Relaxed structures: P21/c HfO2(10-1) on I41/a BaAu2O4(100)

2 cells of HfO2(10-1) on 1 of BaAu2O4(100), with [101] along [010]; the film is strained by −0.5% and −4.1% in the plane and +2.5% along its normal. The learned potential PET-MAD placed the film on the substrate, for up to three pairs of terminations. DFT then relaxed up to 6 Å on each side of the interface, with the rest of the substrate held and the rest of the film rigid, and the same atoms of each slab alone.

The interface (24 Au, 12 Ba, 40 Hf and 128 O atoms), relaxed in r2SCAN+rVV10:
204
Lattice="6.4257 0 0 0 10.2838 0 0 0 53.76" pbc="T T F"
O 5.466 8.144 6.716
Au 0.123 6.53 6.914
O 0.798 4.708 7.026
O 1.872 7.398 7.282
O 4.958 0.524 7.67
Ba 0.012 2.449 8.19
Ba 3.092 5.227 8.254
Au 1.688 9.019 8.381
Au 4.797 9.006 8.367
O 1.546 0.518 9.246
O 4.62 7.167 9.249
O 5.418 4.618 9.748
O 2.274 3.069 9.754
Au 3.247 1.309 9.906
Au 6.345 6.384 9.903
O 0.832 8.162 10.074
O 4.11 9.798 10.093
O 4.973 2.109 10.536
O 1.681 5.608 10.523
Ba 6.414 0.02 11.493
Au 1.599 3.852 11.485
Au 4.821 3.851 11.495
Ba 3.202 7.702 11.517
O 1.493 2.091 12.449
O 4.706 5.622 12.449
O 5.478 8.193 12.994
O 2.265 9.804 12.994
Au 3.213 1.286 13.107
Au 0 6.427 13.107
O 4.16 3.051 13.221
O 0.948 4.662 13.221
O 4.933 0.48 13.766
O 1.72 7.233 13.766
Ba 0 2.571 14.714
Ba 3.213 5.142 14.714
Au 1.606 8.998 14.714
Au 4.819 8.998 14.714
O 1.493 0.48 15.661
O 4.706 7.233 15.661
O 2.265 3.051 16.207
O 5.478 4.662 16.207
Au 3.213 1.286 16.32
Au 0 6.427 16.32
O 0.948 8.193 16.434
O 4.16 9.804 16.434
O 4.933 2.091 16.979
O 1.72 5.622 16.979
Ba 0 0 17.927
Au 1.606 3.856 17.927
Au 4.819 3.856 17.927
Ba 3.213 7.713 17.927
O 1.493 2.091 18.874
O 4.706 5.622 18.874
O 5.478 8.193 19.419
O 2.265 9.804 19.419
Au 3.213 1.286 19.533
Au 0 6.427 19.533
O 4.16 3.051 19.647
O 0.948 4.662 19.647
O 4.933 0.48 20.192
O 1.72 7.233 20.192
Ba 0.004 2.616 21.051
Au 1.608 9 21.147
Au 4.823 9.011 21.146
Ba 3.224 5.155 21.177
O 1.439 0.493 22.032
O 4.752 7.288 22.192
O 5.567 4.743 22.591
Au 3.135 1.322 22.68
O 2.054 3.05 22.697
Au 0.073 6.492 22.813
O 4.114 9.847 22.809
O 1.026 8.253 22.932
O 4.894 2.135 23.148
O 1.828 5.724 23.446
Au 4.865 3.813 24.21
Ba 0.014 0.276 24.262
Au 1.806 3.993 24.483
Ba 3.281 7.647 24.479
O 4.77 5.434 25.361
O 1.485 2.325 25.489
Au 3.037 1.181 25.71
O 4.395 9.907 25.69
O 4.228 2.822 25.813
O 1.837 9.904 26.17
O 2.106 4.915 26.257
Hf 4.339 4.615 27.195
O 6.154 3.582 27.555
O 6.243 8.673 27.611
Hf 4.528 9.809 27.625
O 5.918 0.934 27.849
O 5.774 6.038 27.869
Hf 1.075 4.973 27.988
Hf 1.161 10.098 28.094
O 3.039 5.69 28.44
O 3.042 0.547 28.53
O 3.978 3.103 28.701
O 4.005 8.187 28.703
Hf 5.902 2.493 29.31
Hf 5.942 7.516 29.348
O 1.391 3.514 29.509
O 1.437 8.611 29.548
O 0.976 1.005 29.898
O 0.974 6.105 29.879
Hf 2.842 2.04 29.991
Hf 2.853 7.085 29.965
O 4.703 1.346 30.557
O 4.708 6.486 30.611
O 5.706 9.098 30.73
O 5.692 3.934 30.793
Hf 1.139 4.554 31.442
Hf 1.159 9.705 31.445
O 3.039 3.521 31.566
O 3.054 8.658 31.564
O 2.609 0.896 31.891
O 2.595 6.028 31.883
Hf 4.48 5.003 32.023
Hf 4.487 10.15 31.992
O 6.355 0.484 32.664
O 6.355 5.626 32.664
O 0.925 3.059 32.825
O 0.925 8.201 32.825
Hf 2.811 2.436 33.458
Hf 2.811 7.578 33.458
O 4.707 3.467 33.597
O 4.707 8.609 33.597
O 4.243 0.953 33.911
O 4.243 6.095 33.911
Hf 6.139 1.982 34.051
Hf 6.139 7.124 34.051
O 1.6 1.361 34.685
O 1.6 6.503 34.685
O 2.596 3.935 34.847
O 2.596 9.077 34.847
Hf 4.48 4.552 35.482
Hf 4.48 9.694 35.482
O 6.374 3.522 35.624
O 6.374 8.664 35.624
O 5.917 0.895 35.933
O 5.917 6.037 35.933
Hf 1.386 5.009 36.074
Hf 1.386 10.151 36.074
O 3.27 0.484 36.712
O 3.27 5.626 36.712
O 4.266 3.059 36.873
O 4.266 8.201 36.873
Hf 6.152 2.436 37.506
Hf 6.152 7.578 37.506
O 1.622 3.467 37.645
O 1.622 8.609 37.645
O 1.159 0.953 37.959
O 1.159 6.095 37.959
Hf 3.054 1.982 38.099
Hf 3.054 7.124 38.099
O 4.941 1.361 38.733
O 4.941 6.503 38.733
O 5.937 3.935 38.895
O 5.937 9.077 38.895
Hf 1.396 4.552 39.53
Hf 1.396 9.694 39.53
O 3.29 3.522 39.672
O 3.29 8.664 39.672
O 2.833 0.895 39.981
O 2.833 6.037 39.981
Hf 4.727 5.009 40.123
Hf 4.727 10.151 40.123
O 0.186 0.484 40.76
O 0.186 5.626 40.76
O 1.182 3.059 40.922
O 1.182 8.201 40.922
Hf 3.04 2.431 41.586
Hf 3.04 7.573 41.586
O 4.937 3.473 41.698
O 4.937 8.614 41.698
O 4.506 0.964 42.011
O 4.506 6.105 42.011
Hf 6.409 1.985 42.162
Hf 6.409 7.127 42.162
O 1.821 1.33 42.806
O 1.821 6.471 42.806
O 2.821 3.9 43.015
O 2.821 9.042 43.015
Hf 4.712 4.565 43.536
Hf 4.712 9.707 43.536
O 0.152 3.517 43.729
O 0.152 8.659 43.729
O 6.134 0.905 44.114
O 6.134 6.047 44.114
Hf 1.598 4.958 44.321
Hf 1.598 10.1 44.321
O 3.512 0.566 44.77
O 3.512 5.707 44.77
O 4.478 3.206 45.015
O 4.478 8.348 45.015
Hf 6.358 2.323 45.635
Hf 6.358 7.465 45.635
O 1.685 3.465 45.847
O 1.685 8.607 45.847
O 1.391 0.977 46.083
Hf 3.239 2.034 46.051
O 1.391 6.119 46.083
Hf 3.239 7.176 46.051
O 4.97 1.82 47.013
O 4.97 6.962 47.013

The strained slab of P21/c HfO2(10-1) alone (40 Hf and 80 O atoms), relaxed in r2SCAN+rVV10:
120
Lattice="6.4257 0 0 0 10.2838 0 0 0 33.6" pbc="T T F"
O 2.548 4.453 6.577
O 2.549 9.595 6.577
O 6.14 3.565 7.526
Hf 4.283 4.616 7.541
O 6.14 8.707 7.526
Hf 4.283 9.758 7.541
O 5.829 0.904 7.762
O 5.829 6.046 7.762
Hf 1.167 4.907 7.968
Hf 1.167 10.05 7.968
O 3.068 0.566 8.668
O 3.067 5.708 8.668
O 3.998 3.112 8.792
O 3.998 8.254 8.792
Hf 5.925 2.404 9.282
Hf 5.925 7.545 9.282
O 1.39 3.485 9.49
O 1.389 8.627 9.49
O 0.943 0.969 9.864
O 0.943 6.11 9.864
Hf 2.812 2.011 10.061
Hf 2.812 7.153 10.061
O 4.71 1.379 10.616
O 4.71 6.521 10.616
O 5.693 3.94 10.768
O 5.693 9.082 10.768
Hf 1.112 4.575 11.437
Hf 1.112 9.717 11.437
O 3.019 3.553 11.578
O 3.019 8.695 11.578
O 2.579 0.914 11.899
O 2.579 6.056 11.899
Hf 4.48 5.022 12.005
Hf 4.48 10.164 12.005
O 6.343 0.501 12.673
O 6.343 5.643 12.673
O 0.913 3.076 12.835
O 0.913 8.218 12.835
Hf 2.799 2.453 13.467
Hf 2.799 7.595 13.467
O 4.695 3.484 13.606
O 4.695 8.626 13.606
O 4.231 0.97 13.92
O 4.231 6.111 13.92
Hf 6.127 1.999 14.06
Hf 6.127 7.141 14.06
O 1.588 1.378 14.694
O 1.588 6.52 14.694
O 2.584 3.952 14.856
O 2.584 9.094 14.856
Hf 4.468 4.569 15.491
Hf 4.468 9.711 15.491
O 6.362 3.539 15.633
O 6.362 8.681 15.633
O 5.905 0.912 15.943
O 5.905 6.054 15.943
Hf 1.374 5.026 16.084
Hf 1.374 10.168 16.084
O 3.258 0.501 16.721
O 3.258 5.643 16.721
O 4.254 3.076 16.883
O 4.254 8.218 16.883
Hf 6.14 2.453 17.515
Hf 6.14 7.595 17.515
O 1.61 3.484 17.654
O 1.61 8.626 17.654
O 1.147 0.97 17.968
O 1.147 6.111 17.968
Hf 3.042 1.999 18.109
Hf 3.042 7.141 18.109
O 4.929 1.378 18.742
O 4.929 6.52 18.742
O 5.925 3.952 18.904
O 5.925 9.094 18.904
Hf 1.384 4.569 19.54
Hf 1.384 9.711 19.54
O 3.278 3.539 19.681
O 3.278 8.681 19.681
O 2.821 0.912 19.991
O 2.821 6.054 19.991
Hf 4.715 5.026 20.132
Hf 4.715 10.168 20.132
O 0.174 0.501 20.769
O 0.174 5.643 20.769
O 1.17 3.076 20.931
O 1.17 8.218 20.931
Hf 3.028 2.448 21.596
Hf 3.028 7.59 21.596
O 4.925 3.489 21.708
O 4.925 8.631 21.708
O 4.495 0.98 22.02
O 4.495 6.122 22.02
Hf 6.397 2.002 22.172
Hf 6.397 7.144 22.172
O 1.809 1.346 22.815
O 1.809 6.488 22.815
O 2.809 3.917 23.025
O 2.809 9.059 23.025
Hf 4.7 4.582 23.546
Hf 4.7 9.724 23.546
O 0.14 3.534 23.738
O 0.14 8.676 23.738
O 6.122 0.922 24.123
O 6.122 6.064 24.123
Hf 1.586 4.975 24.33
Hf 1.586 10.117 24.33
O 3.5 0.582 24.78
O 3.5 5.724 24.78
O 4.466 3.223 25.024
O 4.466 8.365 25.024
Hf 6.346 2.339 25.644
Hf 6.346 7.481 25.644
O 1.673 3.482 25.856
O 1.673 8.624 25.856
O 1.379 0.994 26.093
Hf 3.227 2.051 26.06
O 1.379 6.136 26.093
Hf 3.227 7.193 26.06
O 4.958 1.837 27.022
O 4.958 6.979 27.022

The interface (24 Au, 12 Ba, 40 Hf and 128 O atoms), relaxed in r2SCAN+rVV10:
204
Lattice="6.4257 0 0 0 10.2838 0 0 0 53.76" pbc="T T F"
O 4.452 7.685 6.73
Au 6.336 7.292 6.826
O 1.668 10.254 6.854
O 1.77 7.362 7.406
O 4.469 0.337 7.455
Ba 0.026 1.731 7.737
Ba 3.274 5.44 8.217
Au 4.47 8.9 8.347
Au 1.531 9.106 8.389
O 1.466 0.506 9.465
O 4.625 7.196 9.455
O 2.293 3.102 9.683
O 5.466 4.655 9.699
Au 3.233 1.344 9.879
Au 6.412 6.408 9.904
O 0.967 8.143 10.097
O 4.171 9.866 10.08
O 4.982 2.147 10.398
O 1.736 5.592 10.444
Au 1.608 3.85 11.421
Au 4.839 3.859 11.423
Ba 6.383 0.005 11.513
Ba 3.171 7.732 11.537
O 1.493 2.091 12.41
O 4.706 5.622 12.41
O 5.478 8.193 12.955
O 2.265 9.804 12.955
Au 3.213 1.286 13.069
Au 0 6.427 13.069
O 4.16 3.051 13.183
O 0.948 4.662 13.183
O 4.933 0.48 13.728
O 1.72 7.233 13.728
Ba 0 2.571 14.675
Ba 3.213 5.142 14.675
Au 1.606 8.998 14.675
Au 4.819 8.998 14.675
O 1.493 0.48 15.623
O 4.706 7.233 15.623
O 2.265 3.051 16.168
O 5.478 4.662 16.168
Au 3.213 1.286 16.282
Au 0 6.427 16.282
O 0.948 8.193 16.395
O 4.16 9.804 16.395
O 4.933 2.091 16.941
O 1.72 5.622 16.941
Ba 0 0 17.888
Au 1.606 3.856 17.888
Au 4.819 3.856 17.888
Ba 3.213 7.713 17.888
O 1.493 2.091 18.836
O 4.706 5.622 18.836
O 5.478 8.193 19.381
O 2.265 9.804 19.381
Au 3.213 1.286 19.495
Au 0 6.427 19.495
O 4.16 3.051 19.608
O 0.948 4.662 19.608
O 4.933 0.48 20.154
O 1.72 7.233 20.154
Ba 0.054 2.596 20.983
Ba 3.254 5.172 21.043
Au 1.613 8.984 21.13
Au 4.812 8.995 21.133
O 1.474 0.444 22.116
O 4.686 7.285 22.174
O 2.263 3.012 22.437
O 5.418 4.741 22.554
Au 3.22 1.236 22.679
Au 6.424 6.475 22.718
O 0.971 8.208 22.871
O 4.147 9.763 22.866
O 5.056 1.96 22.997
O 1.776 5.681 23.163
Au 1.685 3.955 24.139
Au 5.17 3.586 24.164
Ba 6.401 0.075 24.262
Ba 3.309 6.953 24.791
O 1.319 2.141 24.94
Au 3.185 1.935 25.457
O 4.987 5.038 25.477
O 5.121 2.292 25.714
O 1.702 5.058 25.818
O 3.394 9.001 26.465
O 3.136 3.02 27.067
Hf 5.064 4.036 27.313
O 0.462 8.199 27.42
O 0.425 3.046 27.573
Hf 5.056 9.296 27.6
O 0.197 0.396 27.66
Hf 1.782 4.496 27.781
O 6.406 5.521 27.901
Hf 1.911 9.572 27.975
O 3.666 5.351 28.205
O 3.748 0.236 28.433
O 4.751 7.835 28.833
O 4.791 2.735 28.936
Hf 0.238 1.963 29.312
Hf 0.237 7.013 29.268
O 2.139 8.111 29.407
O 2.109 2.994 29.542
O 1.689 0.412 29.798
O 1.694 5.595 29.826
Hf 3.548 6.562 29.932
Hf 3.554 1.55 30.001
O 5.431 0.741 30.48
O 5.404 5.909 30.485
O 0.014 3.356 30.843
O 0.031 8.506 30.77
Hf 1.871 4.041 31.408
Hf 1.867 9.185 31.408
O 3.757 8.146 31.508
O 3.771 3.02 31.578
O 3.326 0.395 31.849
O 3.329 5.538 31.835
Hf 5.22 4.49 31.988
Hf 5.213 9.624 31.963
O 0.656 5.115 32.638
O 0.656 10.257 32.638
O 1.652 2.548 32.799
O 1.652 7.69 32.799
Hf 3.538 1.926 33.432
Hf 3.538 7.067 33.432
O 5.433 2.957 33.571
O 5.433 8.099 33.571
O 4.97 0.442 33.885
O 4.97 5.584 33.885
Hf 0.44 1.472 34.025
Hf 0.44 6.614 34.025
O 2.327 0.851 34.659
O 2.327 5.992 34.659
O 3.323 3.424 34.821
O 3.323 8.566 34.821
Hf 5.207 4.042 35.456
Hf 5.207 9.184 35.456
O 0.675 3.011 35.598
O 0.675 8.153 35.598
O 0.218 0.385 35.907
O 0.218 5.526 35.907
Hf 2.112 4.498 36.049
Hf 2.112 9.64 36.049
O 3.997 5.115 36.686
O 3.997 10.257 36.686
O 4.993 2.548 36.848
O 4.993 7.69 36.848
Hf 0.453 1.926 37.48
Hf 0.453 7.067 37.48
O 2.349 2.957 37.619
O 2.349 8.099 37.619
O 1.886 0.442 37.933
O 1.886 5.584 37.933
Hf 3.781 1.472 38.074
Hf 3.781 6.614 38.074
O 5.668 0.851 38.707
O 5.668 5.992 38.707
O 0.238 3.424 38.869
O 0.238 8.566 38.869
Hf 2.123 4.042 39.505
Hf 2.123 9.184 39.505
O 4.016 3.011 39.646
O 4.016 8.153 39.646
O 3.559 0.385 39.956
O 3.559 5.526 39.956
Hf 5.454 4.498 40.097
Hf 5.454 9.64 40.097
O 0.913 5.115 40.734
O 0.913 10.257 40.734
O 1.909 2.548 40.896
O 1.909 7.69 40.896
Hf 3.767 1.921 41.561
Hf 3.767 7.062 41.561
O 5.664 2.962 41.673
O 5.664 8.104 41.673
O 5.233 0.453 41.986
O 5.233 5.595 41.986
Hf 0.71 1.474 42.136
Hf 0.71 6.616 42.136
O 2.547 0.819 42.78
O 2.547 5.961 42.78
O 3.548 3.39 42.99
O 3.548 8.531 42.99
Hf 5.439 4.054 43.511
Hf 5.439 9.196 43.511
O 0.879 3.007 43.703
O 0.879 8.149 43.703
O 0.435 0.395 44.088
O 0.435 5.537 44.088
Hf 2.325 4.448 44.295
Hf 2.325 9.589 44.295
O 4.239 0.055 44.745
O 4.239 5.197 44.745
O 5.205 2.695 44.989
O 5.205 7.837 44.989
Hf 0.659 1.812 45.609
Hf 0.659 6.954 45.609
O 2.412 2.954 45.821
O 2.412 8.096 45.821
Hf 3.965 1.523 46.025
Hf 3.965 6.665 46.025
O 2.118 0.467 46.058
O 2.118 5.609 46.058
O 5.696 1.309 46.987
O 5.696 6.451 46.987
